Relaxed surfaces of CaCu2Si2 (I4/mmm)

Miller indices refer to the conventional cell with roughly a = 4.0 Å, c = 9.9 Å. A slab's termination, or an adsorbate's site, needn't be the most stable one. Unless it was free, the lattice is the bulk crystal's, which may come from another functional.

A (001) slab with H added as an adsorbate (Ca8Cu16HSi16), relaxed in RPBE with the first 22 atoms held:
41
Lattice="8.2181 0 0 0 8.2181 0 0 0 25.0211" pbc="T T F"
Ca 0 0 6.516
Ca 4.109 0 6.516
Si 2.055 2.044 7.486
Si 6.164 2.044 7.486
Si 2.055 6.174 7.486
Si 6.164 6.174 7.486
Cu 2.055 4.109 8.725
Cu 6.164 4.109 8.725
Cu 2.055 0 8.849
Cu 6.164 0 8.849
Cu 0 2.115 8.753
Cu 4.109 2.115 8.753
Cu 0 6.103 8.753
Cu 4.109 6.103 8.753
Si 0 0 10.039
Si 4.109 0 10.039
Si 0 4.109 10.075
Si 4.109 4.109 10.075
Ca 2.055 2.065 11.261
Ca 6.164 2.065 11.261
Ca 2.055 6.153 11.261
Ca 6.164 6.153 11.261
Si 4.112 0.02 12.472
Si 8.215 0.02 12.472
Si 0.001 4.119 12.452
Si 4.108 4.119 12.452
Cu 2.055 8.207 13.691
Cu 6.164 8.205 13.682
Cu 0.008 2.122 13.775
Cu 4.101 2.122 13.775
Cu 2.055 4.062 13.807
Cu 6.164 4.116 13.805
Cu 4.128 6.122 13.777
Cu 8.199 6.122 13.777
Si 6.164 2.048 15.033
Si 2.055 6.156 14.968
Si 2.055 2.015 15.065
Si 6.164 6.17 15.07
Ca 4.122 0.009 15.999
Ca 8.205 0.009 15.999
H 2.055 6.47 16.524

A (001) slab with H added as an adsorbate (Ca8Cu16HSi16), relaxed in RPBE with the first 22 atoms held:
41
Lattice="8.2181 0 0 0 8.2181 0 0 0 25.0211" pbc="T T F"
Ca 0 0 6.516
Ca 4.109 0 6.516
Si 2.055 2.044 7.486
Si 6.164 2.044 7.486
Si 2.055 6.174 7.486
Si 6.164 6.174 7.486
Cu 2.055 4.109 8.725
Cu 6.164 4.109 8.725
Cu 2.055 0 8.849
Cu 6.164 0 8.849
Cu 0 2.115 8.753
Cu 4.109 2.115 8.753
Cu 0 6.103 8.753
Cu 4.109 6.103 8.753
Si 0 0 10.039
Si 4.109 0 10.039
Si 0 4.109 10.075
Si 4.109 4.109 10.075
Ca 2.055 2.065 11.261
Ca 6.164 2.065 11.261
Ca 2.055 6.153 11.261
Ca 6.164 6.153 11.261
Si 4.113 4.094 12.455
Si 8.215 4.094 12.455
Si 4.126 8.198 12.469
Si 8.201 8.198 12.469
Cu 2.055 0.154 13.613
Cu 6.164 8.197 13.688
Cu 0.016 2.077 13.755
Cu 4.093 2.077 13.755
Cu 6.164 4.109 13.806
Cu 2.055 4.161 13.811
Cu 4.149 6.097 13.759
Cu 8.178 6.097 13.759
Si 2.055 6.301 14.914
Si 6.164 2.029 15.009
Si 6.164 6.166 15.074
Si 2.055 2.064 15.151
H 2.055 3.66 15.474
Ca 4.117 0.003 16.011
Ca 8.21 0.003 16.011
